Relaxed point defects in ZnFOH (Pnma)

Each is one defect in a periodic cell, named by the atoms that it adds and removes. Nearby atoms may have rearranged, and its site needn't be the most stable one. Unless it was free, the lattice is the bulk crystal's, which may come from another functional.

H in place of one O atom (F32H33O31Zn32, charge +1), loosely relaxed in r2SCAN+rVV10:
128
Lattice="0 6.2301 9.1623 0 6.2301 -9.1623 -10.2831 6.2301 0" pbc="T T T"
F -7.189 10.113 -8.16
O -9.724 11.682 -8.202
F -2.031 7.007 -7.88
O -4.581 8.561 -7.869
H -9.456 11.685 -7.266
Zn -3.814 7.002 -6.821
Zn -3.82 10.114 -6.811
H -0.788 7.008 -6.542
O -5.688 10.113 -5.884
F -8.242 11.665 -5.887
O -0.523 7.009 -5.604
F -3.091 8.57 -5.575
H -5.863 7.007 -4.943
H -5.952 10.101 -4.947
Zn -8.955 10.119 -4.668
Zn -8.951 13.236 -4.66
Zn -1.304 5.475 -4.553
Zn -1.31 8.535 -4.549
H -4.332 8.58 -4.183
H -4.353 11.681 -4.214
O -9.79 8.493 -3.677
F -7.206 10.099 -3.581
O -9.736 11.663 -3.623
F -7.191 13.242 -3.604
O -9.738 14.809 -3.624
F -7.078 7.009 -3.539
F -2.038 7.005 -3.307
O -4.589 11.678 -3.271
F -2.06 3.979 -3.237
O -4.596 5.45 -3.249
O -4.592 8.566 -3.245
F -2.061 10.038 -3.237
H -9.566 8.502 -2.724
H -9.481 11.674 -2.682
H -9.482 14.8 -2.683
Zn -6.478 11.69 -2.366
Zn -6.434 8.575 -2.291
Zn -3.852 3.905 -2.186
Zn -3.806 7.004 -2.211
Zn -3.852 10.121 -2.177
Zn -3.862 13.245 -2.217
H -0.836 3.954 -1.906
H -0.836 7.01 -1.918
H -0.836 10.064 -1.908
F -8.277 8.557 -1.353
O -5.671 7.01 -1.26
O -5.703 10.154 -1.281
F -8.255 11.684 -1.317
O -5.714 13.245 -1.314
F -8.256 14.795 -1.316
O -0.554 3.902 -0.978
F -3.106 5.447 -0.97
O -0.561 7.011 -0.984
F -3.106 8.569 -0.971
O -0.553 10.117 -0.98
F -3.08 11.709 -1.03
H -5.979 13.243 -0.376
H -5.967 3.857 -0.343
H -5.924 7.01 -0.32
H -5.968 10.164 -0.344
Zn -8.954 7.004 -0.082
Zn -8.963 10.126 -0.083
Zn -8.974 13.238 -0.074
Zn -8.962 16.347 -0.08
Zn -1.306 2.336 0.061
Zn -1.318 5.459 0.084
Zn -1.314 8.561 0.085
Zn -1.307 11.676 0.058
H -4.319 5.445 0.386
H -4.319 8.569 0.384
H -4.326 11.683 0.356
H -4.323 14.791 0.356
F -7.187 7.008 1.006
O -9.723 8.559 0.96
F -7.191 10.128 1.002
O -9.725 11.675 0.975
F -7.183 13.237 1.001
O -9.724 14.798 0.976
F -2.033 3.884 1.31
O -4.589 5.442 1.321
F -2.055 7.01 1.302
O -4.591 8.57 1.32
F -2.034 10.132 1.309
O -4.586 11.679 1.293
H -9.456 8.558 1.896
H -9.45 11.681 1.906
H -9.448 14.795 1.908
Zn -6.453 5.446 2.229
Zn -6.455 8.568 2.229
Zn -6.445 11.679 2.214
Zn -6.436 14.786 2.216
Zn -3.825 7.006 2.347
Zn -3.821 10.126 2.35
H -0.858 3.94 2.67
H -0.857 10.078 2.668
H -0.832 7.008 2.81
O -5.679 7.01 3.28
F -8.244 8.582 3.275
O -5.687 10.132 3.279
F -8.264 11.75 3.303
O -5.67 13.235 3.267
F -8.258 14.729 3.304
H -0.446 7.001 3.465
O -0.566 3.942 3.602
F -3.031 5.469 3.588
F -3.028 8.544 3.589
O -0.563 10.075 3.599
F -3.089 11.67 3.586
H -5.946 7.01 4.216
H -5.952 10.146 4.216
Zn -8.959 10.125 4.495
Zn -8.752 13.241 4.632
Zn -1.408 5.31 4.775
Zn -1.401 8.708 4.774
H -4.353 8.569 4.944
H -4.333 11.665 4.976
O -9.791 11.755 5.485
F -7.207 10.153 5.581
F -2.014 7.012 5.714
O -4.591 8.574 5.887
H -9.568 11.745 6.438
Zn -6.482 8.569 6.796
Zn -6.437 11.674 6.876
H -0.813 7.009 7.214
F -8.278 11.687 7.809
O -5.701 10.099 7.882
F -3.08 8.547 8.129
O -0.554 7.009 8.15

One interstitial H atom (F64H65O64Zn64, charge +1), relaxed in r2SCAN+rVV10:
257
Lattice="0 3.115 13.7434 10.2831 9.3451 4.5811 -10.2831 9.3451 4.5811" pbc="T T T"
O 0.504 2.531 1.359
H 1.214 2.128 1.917
H 0.063 3.07 2.071
Zn -3.874 3.882 2.351
H -1.137 4.09 2.728
F 2.034 5.426 3.283
O -0.585 3.888 3.511
F -3.062 5.416 3.568
O -0.553 6.993 3.608
H -5.948 7.006 4.205
H 4.33 7.019 4.216
Zn 1.355 3.913 4.536
Zn 1.316 7.019 4.519
Zn -1.334 2.342 4.638
Zn -1.316 8.57 4.643
Zn -1.311 5.46 4.699
Zn 8.962 8.57 4.657
H -4.338 5.45 4.942
H -4.341 8.565 4.947
H 5.952 8.567 4.947
O 0.538 2.374 5.535
F 3.114 3.898 5.585
O 0.552 5.446 5.564
F 3.094 6.998 5.579
O 0.543 8.566 5.568
F 3.09 10.111 5.567
F -7.312 10.2 5.605
F -2.044 3.895 5.869
O -4.598 5.457 5.879
F -2.054 7.021 5.889
O -4.618 8.578 5.88
O 5.693 8.567 5.886
F -2.045 10.122 5.875
F 8.255 10.167 5.854
O -4.579 11.681 5.885
O 5.669 11.672 5.877
H 0.787 2.384 6.477
H 0.815 5.446 6.503
H 0.809 8.571 6.505
H 0.802 11.677 6.5
Zn 3.829 5.456 6.826
Zn -6.467 8.567 6.813
Zn 3.82 8.563 6.805
Zn -6.393 11.692 6.824
Zn 3.797 11.671 6.797
Zn -3.839 7.014 6.937
Zn 6.453 7.014 6.946
Zn -3.809 10.118 6.937
Zn 6.441 10.123 6.934
Zn -3.804 13.248 6.937
H -0.819 10.121 7.244
H -0.814 13.247 7.242
H -0.831 3.901 7.254
H -0.829 7.022 7.257
H 9.474 10.111 7.25
F 2.034 5.448 7.87
O -5.7 7.007 7.852
O 4.589 7.016 7.868
F -8.253 8.582 7.854
F 2.043 8.56 7.872
O -5.685 10.113 7.852
O 4.582 10.124 7.853
F -8.178 11.66 7.904
F 2.029 11.677 7.861
O 4.569 13.23 7.853
O -5.67 13.254 7.867
F 2.034 14.788 7.868
O -0.559 3.899 8.189
F -3.097 5.45 8.163
O -0.558 7.011 8.192
F -3.097 8.563 8.164
F 7.185 8.582 8.162
O -0.558 10.124 8.182
O 9.735 10.126 8.187
F -3.101 11.683 8.17
F 7.179 11.685 8.15
O -0.556 13.251 8.18
F -3.097 14.813 8.176
O -0.551 16.372 8.19
H -5.966 7.002 8.789
H 4.329 7.018 8.806
H -5.962 10.123 8.786
H 4.315 10.125 8.79
H -5.929 13.247 8.806
H 4.305 13.232 8.791
Zn 1.31 3.894 9.095
Zn 1.309 7.01 9.096
Zn -8.974 10.115 9.132
Zn 1.307 10.125 9.094
Zn 1.306 13.232 9.097
Zn 1.303 16.315 9.115
Zn -1.325 5.456 9.237
Zn -1.322 8.57 9.243
Zn -1.319 11.687 9.227
Zn -1.329 14.799 9.238
H -4.336 8.588 9.515
H 5.948 8.568 9.531
H -4.324 11.69 9.54
H 5.94 11.679 9.528
H -4.335 14.803 9.542
O 0.542 11.68 10.149
O 0.571 17.961 10.124
O 0.552 5.451 10.163
F 3.077 6.987 10.187
O 0.546 8.567 10.153
F -7.189 10.129 10.157
F 3.092 10.123 10.156
F 3.089 13.244 10.152
O 0.532 14.791 10.163
F 3.084 16.379 10.15
F -2.026 7.006 10.498
O -4.601 8.582 10.452
O 5.688 8.564 10.469
F -2.051 10.127 10.462
F 8.23 10.136 10.455
O -4.595 11.689 10.475
O 5.687 11.682 10.467
F -2.052 13.244 10.461
O -4.594 14.802 10.48
F -2.04 16.378 10.467
H 0.81 5.464 11.099
H 0.826 8.594 11.084
H 0.809 11.686 11.086
H 0.8 14.786 11.099
H 0.867 17.961 11.054
Zn -6.467 8.568 11.378
Zn 3.833 8.574 11.378
Zn -6.452 11.68 11.403
Zn 3.823 11.682 11.385
Zn 3.817 14.797 11.381
Zn -3.849 7.021 11.476
Zn -3.831 10.128 11.519
Zn 6.453 10.128 11.522
Zn -3.826 13.242 11.528
Zn 6.446 13.242 11.516
H -0.75 3.931 11.844
H -0.819 10.138 11.815
H -0.819 13.242 11.82
H -0.822 16.361 11.825
H -0.753 6.978 11.867
O 4.576 7.004 12.441
F 2.046 8.59 12.44
O -5.69 10.117 12.437
O 4.59 10.125 12.439
F -8.25 11.69 12.432
F 2.043 11.689 12.447
O 4.586 13.242 12.433
F 2.039 14.804 12.443
O -5.691 13.241 12.455
F 2.007 5.447 12.576
F -3.146 5.452 12.719
F -3.089 8.55 12.743
O -0.498 3.936 12.789
O -0.52 6.965 12.815
O -0.55 10.123 12.752
F -3.099 11.677 12.757
F 7.182 11.692 12.75
O -0.554 13.242 12.757
F -3.102 14.804 12.759
O -0.554 16.362 12.761
H 4.334 7.01 13.383
H -5.956 10.107 13.374
H 4.327 10.122 13.376
H -5.945 13.245 13.393
H 4.318 13.241 13.369
Zn -1.432 5.439 13.732
Zn 1.35 7.082 13.663
Zn 1.314 10.156 13.677
Zn 1.308 13.252 13.677
Zn 1.307 16.356 13.675
Zn -1.325 8.585 13.795
Zn -1.319 11.687 13.809
Zn 8.957 11.679 13.813
Zn -1.317 14.801 13.809
Zn -1.325 17.911 13.818
H -4.33 8.556 14.108
H 5.955 8.572 14.114
H -4.313 11.678 14.109
H 5.946 11.662 14.101
H -4.327 14.795 14.118
H 5.928 14.795 14.084
O 0.539 8.583 14.728
F -7.187 10.114 14.722
F 3.087 10.109 14.742
O -9.739 11.675 14.714
O 0.538 11.692 14.73
F 3.088 13.235 14.73
O 0.542 14.803 14.729
F 3.087 16.357 14.727
O 0.54 17.911 14.739
F 3.073 6.994 14.758
F -7.207 13.249 14.773
F -2.054 6.984 15.018
O -4.595 8.562 15.045
F -2.04 10.114 15.044
F 8.238 10.126 15.049
O -4.578 11.677 15.046
O 5.683 11.667 15.038
F -2.048 13.241 15.041
O 5.674 14.797 15.024
F -2.055 16.358 15.04
O 5.688 8.564 15.051
F 8.261 13.247 15.077
O -4.595 14.792 15.054
H -9.459 11.622 15.643
H 0.807 8.595 15.665
H 0.801 11.691 15.668
H 0.808 14.802 15.666
H 0.806 17.898 15.676
Zn -6.422 11.655 15.932
Zn 3.835 8.572 15.981
Zn 3.814 11.68 15.96
Zn -6.449 14.794 15.972
Zn 3.812 14.795 15.964
Zn -3.816 10.109 16.103
Zn 6.457 10.127 16.105
Zn -3.822 13.237 16.101
Zn 6.436 13.233 16.059
Zn -3.827 16.353 16.103
H -0.824 10.111 16.416
H -0.815 13.238 16.395
H -0.819 16.354 16.399
H -0.838 19.466 16.397
O -5.678 10.107 17.013
O 4.593 10.133 17.022
F -8.221 11.59 16.97
F 2.033 11.67 17.02
O -5.713 13.227 17.021
O 4.586 13.236 17.006
F 2.035 14.795 17.024
O 4.585 16.355 17.003
F 2.037 17.91 17.02
F -3.104 11.676 17.335
F 7.203 11.711 17.326
O -0.552 13.234 17.332
F -3.11 14.791 17.338
O -0.556 16.354 17.336
F -3.106 17.91 17.331
O -0.562 19.471 17.331
H 4.324 13.229 17.944
H 4.319 16.361 17.94
H -5.928 13.233 17.968
Zn -8.901 13.113 18.091
Zn 1.306 19.463 18.236
Zn 1.31 13.238 18.253
Zn 1.307 16.353 18.258
Zn -1.315 14.794 18.383
Zn -1.318 17.913 18.386
H -4.311 14.801 18.692
H 5.9 14.791 18.676
O 0.543 14.793 19.305
F 3.091 16.352 19.31
O 0.545 17.914 19.305
F -2.042 16.354 19.619
H 0.812 17.913 20.241
Zn 3.811 17.903 20.545
H -0.819 19.472 20.996
